Computed properties of Ca2Y2CAs2 (P-6m2)

The formula and the starting structure were drawn at random, so another structure may well be more stable.

The geometry is from PBEsol (GPAW, 500 eV cutoff) under symmetry constraints. Values from the machine-learned potential PET-OMat-S follow a separate relaxation.

Computing times, on virtual CPUs of a shared server
Method | k-points | One run
PBEsol (GPAW) | 10×10×3 | 2.4 min on 2 CPUs
PET-OMat-S | n/a | under 1 s on 1 CPU
One run is the wall time to compute the 7-atom cell from scratch, at fixed geometry with those k-points, plus any analysis of its bands, orbitals and charges, which differs between methods.

The density of states is a broadened average over interpolated bands, and can be 20% or more from the value at the Fermi level itself. The orbitals' densities at the program's own Fermi level add up to more than the PBEsol density of states. Two such values in three are over 10% too low, and some by half. The formation energy's elemental references include diamond-cubic C.

The crystal is hexagonal (P-6m2). Its primitive cell in extended XYZ format, in Å:
7
Lattice="4.1573 0 0 -2.0787 3.6004 0 0 0 11.7587" pbc="T T T"
C 2.079 1.2 0
Ca 2.079 1.2 2.53
Ca 2.079 1.2 9.229
As 0 2.4 4.143
As 0 2.4 7.615
Y 0 2.4 0
Y 2.079 1.2 5.879

At 0 K, PBEsol finds no imaginary vibration at the zone centre.

Property | PBEsol | PET-OMat-S
Formation energy (eV/atom) | −0.628 | −0.653
Volume per atom (Å³) | 25.14 | 26.03
Bulk modulus (GPa) | 62 | 57
Density of states at E_F (states/eV per atom) | 0.11 | n/a
Shear modulus (GPa) | 25 | 25
Highest phonon at Γ (cm⁻¹) | 414 | 382

It has no band gap in PBEsol, and the states at the Fermi level are mainly C p and Y d.